Relaxed structures: P63/mmc CuScO2(10-10) on P21/m PbTi3O7(001)

2 cells of CuScO2(10-10) on 3 of PbTi3O7(001), with [1-210] along [100]; the film is strained by +2.5% and +0.4% in the plane and −0.9% along its normal. The learned potential PET-MAD placed the film on the substrate, for up to three pairs of terminations. DFT then relaxed up to 6 Å on each side of the interface, with the rest of the substrate held and the rest of the film rigid, and the same atoms of each slab alone.

The interface (28 Cu, 140 O, 12 Pb, 28 Sc and 36 Ti atoms), relaxed in r2SCAN+rVV10:
244
Lattice="0 6.5848 0 -11.4238 0 0 0 0 53.76" pbc="T T F"
O -8.57 1.172 7.163
O -4.762 1.172 7.163
O -0.954 1.172 7.163
Pb -10.476 2.668 7.416
Pb -6.668 2.668 7.416
Pb -2.86 2.668 7.416
O -8.57 4.562 8.323
O -4.762 4.562 8.323
O -0.954 4.562 8.323
Ti -8.573 6.394 8.369
Ti -4.765 6.394 8.369
Ti -0.957 6.394 8.369
O -10.476 6.572 8.66
O -6.668 6.572 8.66
O -2.86 6.572 8.66
O -10.475 2.515 9.727
O -6.667 2.515 9.727
O -2.86 2.515 9.727
O -8.571 0.556 10.186
O -4.763 0.556 10.186
O -0.955 0.556 10.186
Ti -10.475 0.778 10.453
Ti -6.667 0.778 10.453
Ti -2.859 0.778 10.453
Pb -8.57 3.824 10.574
Pb -4.763 3.824 10.574
Pb -0.954 3.824 10.574
O -10.475 5.472 11.176
O -6.667 5.472 11.176
O -2.86 5.472 11.176
O -10.475 1.133 12.347
O -6.667 1.133 12.347
O -2.859 1.133 12.347
Ti -10.472 5.727 12.968
Ti -6.664 5.727 12.968
Ti -2.856 5.727 12.968
O -10.472 3.81 13.257
O -6.664 3.81 13.257
O -2.856 3.81 13.257
O -8.568 5.806 13.372
O -4.76 5.806 13.372
O -0.952 5.806 13.372
Ti -10.472 2.176 13.937
Ti -6.664 2.176 13.937
Ti -2.856 2.176 13.937
O -8.568 1.917 14.398
O -4.76 1.917 14.398
O -0.952 1.917 14.398
O -10.472 0.093 14.847
O -6.664 0.093 14.847
O -2.856 0.093 14.847
Ti -8.568 6.419 15.308
Ti -4.76 6.419 15.308
Ti -0.952 6.419 15.308
O -10.472 2.789 15.873
O -6.664 2.789 15.873
O -2.856 2.789 15.873
O -8.568 4.785 15.988
O -4.76 4.785 15.988
O -0.952 4.785 15.988
Ti -8.568 2.868 16.277
Ti -4.76 2.868 16.277
Ti -0.952 2.868 16.277
O -8.568 0.895 16.901
O -4.76 0.895 16.901
O -0.952 0.895 16.901
O -8.568 3.151 18.075
O -4.76 3.151 18.075
O -0.952 3.151 18.075
Pb -10.472 4.875 18.325
Pb -6.664 4.875 18.325
Pb -2.856 4.875 18.325
Ti -8.568 1.275 18.856
Ti -4.76 1.275 18.856
Ti -0.952 1.275 18.856
O -10.472 1.482 19.143
O -6.664 1.482 19.143
O -2.856 1.482 19.143
O -8.568 6.071 19.345
O -4.76 6.071 19.345
O -0.952 6.071 19.345
O -10.472 4.048 20.513
O -6.664 4.048 20.513
O -2.856 4.048 20.513
O -8.568 2.053 20.714
O -4.76 2.053 20.714
O -0.952 2.053 20.714
Ti -10.472 2.26 21.002
Ti -6.664 2.26 21.002
Ti -2.856 2.26 21.002
Pb -8.568 5.244 21.533
Pb -4.76 5.244 21.533
Pb -0.952 5.244 21.533
O -10.472 0.384 21.783
O -6.664 0.384 21.783
O -2.856 0.384 21.783
O -6.775 2.589 22.942
O -2.808 2.593 22.929
O -10.478 2.591 22.991
Ti -10.458 0.666 23.611
Ti -6.663 0.665 23.591
Ti -2.841 0.663 23.589
O -6.688 5.327 23.733
O -2.853 5.326 23.704
O -10.496 5.306 23.776
O -4.766 0.749 23.981
O -0.907 0.671 24.124
O -8.578 0.642 24.191
Ti -2.912 3.734 24.448
Ti -10.564 3.727 24.52
Ti -6.653 3.726 24.458
O -4.809 3.517 24.827
O -8.634 3.547 24.955
O -0.998 3.539 24.971
O -2.805 1.582 25.439
O -6.69 1.608 25.492
O -10.439 1.559 25.569
Ti -4.734 1.352 25.943
Ti -8.523 1.26 26.107
Ti -0.925 1.295 26.052
O -2.927 4.458 26.223
O -6.734 4.401 26.279
O -10.502 4.426 26.424
O -4.683 6.315 26.645
Ti -8.682 4.347 26.656
Ti -4.934 4.431 26.84
Ti -1.204 4.414 26.808
O -0.875 6.346 27.037
O -8.442 6.314 27.076
O -4.523 2.636 27.22
O -0.803 2.623 27.378
O -8.434 2.704 27.507
O -6.05 1.153 28.643
O -5.695 4.533 28.63
O -2.091 4.508 28.569
Cu -4.235 1.175 28.901
O -2.442 1.17 28.98
Cu -3.886 4.561 29.188
Sc -6.979 2.763 29.277
Sc -6.933 6.163 29.341
Sc -1.308 2.754 29.426
Sc -1.285 6.236 29.391
O -7.997 4.48 30.145
O -8.02 1.181 30.276
O -0.194 1.197 30.307
Cu -9.807 4.484 30.349
O -0.19 4.482 30.308
Cu -9.817 1.187 30.443
O -5.984 2.839 31.164
Cu -4.138 2.842 31.182
O -5.973 6.121 31.19
O -2.272 6.099 31.247
Cu -4.119 6.151 31.178
O -2.299 2.87 31.277
Sc -6.99 1.193 32.091
Sc -1.276 1.19 32.136
Sc -7.004 4.473 32.067
Sc -1.204 4.486 32.113
Cu -9.831 2.814 32.998
O -8.003 2.839 32.995
O -0.234 2.817 33.034
Cu -9.829 6.149 32.996
O -8.002 6.122 32.993
O -0.234 6.15 33.037
O -5.973 1.191 33.935
Cu -4.138 1.198 33.931
O -2.304 1.187 33.935
O -5.973 4.483 33.935
Cu -4.138 4.49 33.931
O -2.304 4.479 33.935
Sc -6.992 2.835 34.846
Sc -1.281 2.837 34.845
Sc -6.992 6.127 34.846
Sc -1.281 6.13 34.845
Cu -9.85 1.199 35.759
O -8.015 1.185 35.757
O -0.262 1.193 35.756
Cu -9.85 4.491 35.759
O -8.015 4.478 35.757
O -0.262 4.485 35.756
O -5.973 2.837 36.692
Cu -4.138 2.844 36.688
O -2.304 2.833 36.692
O -5.973 6.129 36.692
Cu -4.138 6.136 36.688
O -2.304 6.126 36.692
Sc -6.992 1.189 37.603
Sc -1.281 1.191 37.602
Sc -6.992 4.481 37.603
Sc -1.281 4.484 37.602
Cu -9.85 2.845 38.516
O -8.015 2.832 38.514
O -0.262 2.839 38.513
Cu -9.85 6.138 38.516
O -8.015 6.124 38.514
O -0.262 6.131 38.513
O -5.973 1.191 39.449
Cu -4.138 1.198 39.445
O -2.304 1.187 39.45
O -5.973 4.483 39.449
Cu -4.138 4.49 39.445
O -2.304 4.479 39.45
Sc -6.992 2.835 40.36
Sc -1.281 2.837 40.36
Sc -6.992 6.127 40.36
Sc -1.281 6.13 40.36
Cu -9.85 1.199 41.273
O -8.015 1.185 41.271
O -0.262 1.193 41.27
Cu -9.85 4.491 41.273
O -8.015 4.478 41.271
O -0.262 4.485 41.27
O -5.961 2.833 42.178
Cu -4.137 2.836 42.203
O -2.313 2.838 42.178
O -5.961 6.125 42.178
Cu -4.137 6.128 42.203
O -2.313 6.13 42.178
Sc -6.932 1.188 43.094
Sc -1.339 1.192 43.094
Sc -6.932 4.48 43.094
Sc -1.339 4.484 43.094
O -8.01 2.833 43.949
O -0.263 2.836 43.947
O -8.01 6.126 43.949
O -0.263 6.129 43.947
Cu -9.848 2.836 43.954
Cu -9.848 6.129 43.954
Cu -4.136 1.191 44.812
Cu -4.136 4.484 44.812
O -5.966 1.187 44.957
O -2.307 1.192 44.959
O -5.966 4.479 44.957
O -2.307 4.484 44.959
Sc -7.202 2.835 45.801
Sc -1.065 2.836 45.801
Sc -7.202 6.127 45.801
Sc -1.065 6.129 45.801
Cu -9.846 1.191 46.573
O -8.03 1.188 46.626
O -0.239 1.19 46.622
Cu -9.846 4.483 46.573
O -8.03 4.48 46.626
O -0.239 4.482 46.622

The strained slab of P63/mmc CuScO2(10-10) alone (28 Cu, 56 O and 28 Sc atoms), relaxed in r2SCAN+rVV10:
112
Lattice="0 6.5848 0 -11.4238 0 0 0 0 32" pbc="T T F"
O -5.939 1.192 6.975
Cu -4.124 1.191 7.042
O -2.308 1.19 6.974
O -5.939 4.484 6.975
Cu -4.124 4.483 7.042
O -2.309 4.483 6.974
Sc -6.759 2.838 7.801
Sc -1.49 2.836 7.8
Sc -6.759 6.13 7.801
Sc -1.49 6.129 7.801
O -8.007 1.19 8.639
O -0.241 1.19 8.64
O -8.008 4.484 8.639
O -0.242 4.484 8.639
Cu -9.836 1.189 8.785
Cu -9.837 4.485 8.785
Cu -4.125 2.836 9.641
Cu -4.125 6.129 9.641
O -5.959 2.838 9.656
O -2.291 2.837 9.655
O -5.959 6.13 9.656
O -2.291 6.129 9.655
Sc -7.047 1.192 10.507
Sc -1.204 1.191 10.507
Sc -7.047 4.484 10.507
Sc -1.205 4.483 10.507
Cu -9.837 2.837 11.398
O -8.015 2.837 11.421
O -0.234 2.837 11.42
Cu -9.837 6.129 11.396
O -8.015 6.13 11.421
O -0.234 6.129 11.42
O -5.96 1.192 12.337
Cu -4.125 1.2 12.333
O -2.291 1.189 12.337
O -5.96 4.485 12.337
Cu -4.125 4.492 12.333
O -2.291 4.481 12.337
Sc -6.979 2.837 13.248
Sc -1.268 2.839 13.247
Sc -6.979 6.129 13.248
Sc -1.268 6.132 13.247
Cu -9.837 1.201 14.161
O -8.002 1.187 14.159
O -0.248 1.195 14.158
Cu -9.837 4.493 14.161
O -8.002 4.48 14.159
O -0.248 4.487 14.158
O -5.96 2.839 15.094
Cu -4.125 2.846 15.09
O -2.291 2.835 15.094
O -5.96 6.131 15.094
Cu -4.125 6.138 15.09
O -2.291 6.127 15.094
Sc -6.979 1.19 16.005
Sc -1.268 1.193 16.004
Sc -6.979 4.483 16.005
Sc -1.268 4.485 16.004
Cu -9.837 2.847 16.918
O -8.002 2.833 16.916
O -0.248 2.841 16.915
Cu -9.837 6.139 16.918
O -8.002 6.126 16.916
O -0.248 6.133 16.915
Cu -4.125 1.2 17.847
Cu -4.125 4.492 17.847
O -5.96 1.192 17.851
O -2.291 1.189 17.851
O -5.96 4.485 17.851
O -2.291 4.481 17.851
Sc -6.979 2.837 18.762
Sc -1.268 2.839 18.762
Sc -6.979 6.129 18.762
Sc -1.268 6.132 18.762
Cu -9.837 1.201 19.675
O -8.002 1.187 19.673
O -0.248 1.195 19.672
Cu -9.837 4.493 19.675
O -8.002 4.48 19.673
O -0.248 4.487 19.672
O -5.948 2.835 20.58
Cu -4.124 2.837 20.605
O -2.3 2.839 20.58
O -5.948 6.127 20.58
Cu -4.124 6.13 20.605
O -2.3 6.132 20.58
Sc -6.919 1.19 21.496
Sc -1.326 1.194 21.495
Sc -6.919 4.482 21.496
Sc -1.326 4.486 21.495
O -0.25 2.838 22.349
O -0.25 6.13 22.349
Cu -9.835 2.838 22.356
O -7.997 2.835 22.351
Cu -9.835 6.13 22.356
O -7.997 6.128 22.351
Cu -4.123 1.193 23.214
Cu -4.123 4.486 23.214
O -5.953 1.189 23.359
O -2.294 1.193 23.36
O -5.953 4.481 23.359
O -2.294 4.486 23.36
Sc -7.188 2.837 24.203
Sc -1.052 2.838 24.203
Sc -7.188 6.129 24.203
Sc -1.052 6.13 24.203
Cu -9.833 1.193 24.975
O -8.017 1.19 25.028
O -0.226 1.192 25.024
Cu -9.833 4.485 24.975
O -8.017 4.482 25.028
O -0.226 4.484 25.024

The interface (28 Cu, 140 O, 12 Pb, 28 Sc and 36 Ti atoms), relaxed in r2SCAN+rVV10:
244
Lattice="0 6.5848 0 -11.4238 0 0 0 0 53.76" pbc="T T F"
O -10.469 0.889 6.872
O -6.661 0.889 6.872
O -2.853 0.889 6.872
O -10.469 3.872 7.351
O -6.661 3.872 7.351
O -2.853 3.872 7.351
Ti -10.468 5.826 7.599
Ti -6.66 5.826 7.599
Ti -2.852 5.826 7.599
O -8.566 5.766 7.892
O -4.758 5.766 7.892
O -0.95 5.766 7.892
Ti -10.468 2.302 8.149
Ti -6.66 2.302 8.149
Ti -2.852 2.302 8.149
O -8.566 1.983 8.731
O -4.758 1.983 8.731
O -0.95 1.983 8.731
O -10.469 6.561 9.358
O -6.661 6.561 9.358
O -2.853 6.561 9.358
Ti -8.565 6.417 9.768
Ti -4.757 6.417 9.768
Ti -0.949 6.417 9.768
O -10.47 2.863 10.149
O -6.662 2.863 10.149
O -2.854 2.863 10.149
O -8.564 4.82 10.481
O -4.756 4.82 10.481
O -0.948 4.82 10.481
Ti -8.57 2.895 10.615
Ti -4.762 2.895 10.615
Ti -0.954 2.895 10.615
O -8.569 0.94 11.278
O -4.761 0.94 11.278
O -0.953 0.94 11.278
O -8.568 3.151 12.438
O -4.76 3.151 12.438
O -0.952 3.151 12.438
Pb -10.472 4.875 12.689
Pb -6.664 4.875 12.689
Pb -2.856 4.875 12.689
Ti -8.568 1.275 13.22
Ti -4.76 1.275 13.22
Ti -0.952 1.275 13.22
O -10.472 1.482 13.507
O -6.664 1.482 13.507
O -2.856 1.482 13.507
O -8.568 6.071 13.708
O -4.76 6.071 13.708
O -0.952 6.071 13.708
O -10.472 4.048 14.877
O -6.664 4.048 14.877
O -2.856 4.048 14.877
O -8.568 2.053 15.078
O -4.76 2.053 15.078
O -0.952 2.053 15.078
Ti -10.472 2.26 15.365
Ti -6.664 2.26 15.365
Ti -2.856 2.26 15.365
Pb -8.568 5.244 15.896
Pb -4.76 5.244 15.896
Pb -0.952 5.244 15.896
O -10.472 0.384 16.147
O -6.664 0.384 16.147
O -2.856 0.384 16.147
O -10.472 2.64 17.321
O -6.664 2.64 17.321
O -2.856 2.64 17.321
Ti -10.472 0.667 17.945
Ti -6.664 0.667 17.945
Ti -2.856 0.667 17.945
O -10.472 5.335 18.233
O -6.664 5.335 18.233
O -2.856 5.335 18.233
O -8.568 0.746 18.349
O -4.76 0.746 18.349
O -0.952 0.746 18.349
Ti -10.472 3.701 18.913
Ti -6.664 3.701 18.913
Ti -2.856 3.701 18.913
O -8.568 3.442 19.375
O -4.76 3.442 19.375
O -0.952 3.442 19.375
O -10.472 1.618 19.823
O -6.664 1.618 19.823
O -2.856 1.618 19.823
Ti -8.568 1.359 20.284
Ti -4.76 1.359 20.284
Ti -0.952 1.359 20.284
O -10.472 4.314 20.849
O -6.664 4.314 20.849
O -2.856 4.314 20.849
O -8.568 6.31 20.965
O -4.76 6.31 20.965
O -0.952 6.31 20.965
Ti -8.568 4.393 21.253
Ti -4.76 4.393 21.253
Ti -0.952 4.393 21.253
O -8.568 2.426 21.848
O -4.772 2.417 21.867
O -0.939 2.418 21.867
O -4.765 4.646 23.049
O -0.947 4.646 23.049
O -8.567 4.647 23.058
Pb -10.414 6.323 23.419
Pb -6.722 6.324 23.419
Pb -2.855 6.287 23.385
Ti -8.567 2.696 23.808
Ti -4.812 2.768 23.796
Ti -0.898 2.768 23.796
O -10.464 2.984 24.142
O -6.671 2.982 24.143
O -2.856 3.053 24.089
O -8.568 0.974 24.21
O -4.709 1.01 24.281
O -1.002 1.009 24.279
O -8.568 3.316 25.729
O -4.797 3.501 25.694
O -0.913 3.497 25.694
O -10.436 5.585 25.661
O -6.7 5.586 25.661
O -2.855 5.576 25.821
Ti -2.856 3.58 25.871
Ti -10.472 3.875 25.952
Ti -6.663 3.875 25.952
Pb -4.632 0.396 26.562
Pb -1.078 0.399 26.561
O -2.856 1.978 26.714
Pb -8.567 1.835 27.667
O -10.275 3.29 27.742
O -6.859 3.29 27.741
O -4.666 5.044 28.779
O -1.044 5.044 28.779
O -4.675 1.66 28.933
O -1.035 1.659 28.932
Cu -2.855 5.005 28.88
Cu -2.855 1.722 29.064
Sc -5.655 3.362 29.482
Sc -0.055 3.362 29.483
Sc -5.536 0.03 29.761
Sc -0.173 0.03 29.761
O -10.374 1.66 30.508
O -6.761 1.66 30.508
O -10.391 5.01 30.512
O -6.743 5.011 30.511
Cu -8.567 1.642 30.649
Cu -8.567 5.023 30.63
O -4.707 3.346 31.45
Cu -2.855 3.316 31.404
O -1.004 3.345 31.45
Cu -2.855 0.064 31.523
O -4.681 0.035 31.555
O -1.029 0.035 31.554
Sc -11.403 1.721 32.362
Sc -5.732 1.722 32.362
Sc -11.383 4.951 32.369
Sc -5.752 4.952 32.369
O -10.391 0.049 33.275
O -6.743 0.05 33.275
Cu -8.567 0.053 33.259
O -10.389 3.328 33.279
Cu -8.567 3.323 33.27
O -6.745 3.328 33.28
O -4.69 1.688 34.197
Cu -2.855 1.696 34.193
O -1.021 1.685 34.197
O -4.69 4.981 34.197
Cu -2.855 4.988 34.193
O -1.021 4.977 34.197
Sc -11.422 0.043 35.107
Sc -5.709 0.04 35.108
Sc -11.422 3.335 35.107
Sc -5.709 3.333 35.108
O -10.402 1.691 36.018
Cu -8.567 1.697 36.021
O -6.732 1.683 36.019
O -10.402 4.983 36.018
Cu -8.567 4.989 36.021
O -6.732 4.976 36.019
Cu -2.855 0.05 36.95
Cu -2.855 3.342 36.95
O -4.69 0.042 36.954
O -1.021 0.039 36.954
O -4.69 3.335 36.954
O -1.021 3.331 36.954
Sc -11.422 1.689 37.864
Sc -5.709 1.687 37.865
Sc -11.422 4.981 37.864
Sc -5.709 4.979 37.865
O -10.402 0.044 38.775
O -6.732 0.037 38.776
Cu -8.567 0.051 38.778
O -10.402 3.337 38.775
Cu -8.567 3.343 38.778
O -6.732 3.329 38.776
O -4.69 1.688 39.711
Cu -2.855 1.696 39.707
O -1.021 1.685 39.712
O -4.69 4.981 39.711
Cu -2.855 4.988 39.707
O -1.021 4.977 39.712
Sc -11.422 0.043 40.622
Sc -5.709 0.04 40.622
Sc -11.422 3.335 40.622
Sc -5.709 3.333 40.622
O -10.402 1.691 41.532
Cu -8.567 1.697 41.535
O -6.732 1.683 41.533
O -10.402 4.983 41.532
Cu -8.567 4.989 41.535
O -6.732 4.976 41.533
O -4.678 0.038 42.44
O -1.03 0.043 42.44
O -4.678 3.331 42.44
O -1.03 3.336 42.44
Cu -2.854 0.041 42.465
Cu -2.854 3.334 42.465
Sc -5.649 1.685 43.356
Sc -0.056 1.69 43.356
Sc -5.649 4.978 43.356
Sc -0.056 4.982 43.356
O -10.404 0.042 44.209
Cu -8.565 0.042 44.216
O -6.726 0.039 44.211
O -10.404 3.334 44.209
Cu -8.565 3.334 44.216
O -6.726 3.331 44.211
Cu -2.853 1.689 45.074
Cu -2.853 4.982 45.074
O -4.683 1.685 45.219
O -1.024 1.689 45.221
O -4.683 4.977 45.219
O -1.024 4.982 45.221
Sc -11.206 0.042 46.063
Sc -5.918 0.04 46.063
Sc -11.206 3.334 46.063
Sc -5.918 3.333 46.063
Cu -8.563 1.689 46.835
Cu -8.563 4.981 46.835
O -10.38 1.688 46.884
O -6.747 1.686 46.888
O -10.38 4.98 46.884
O -6.747 4.978 46.888
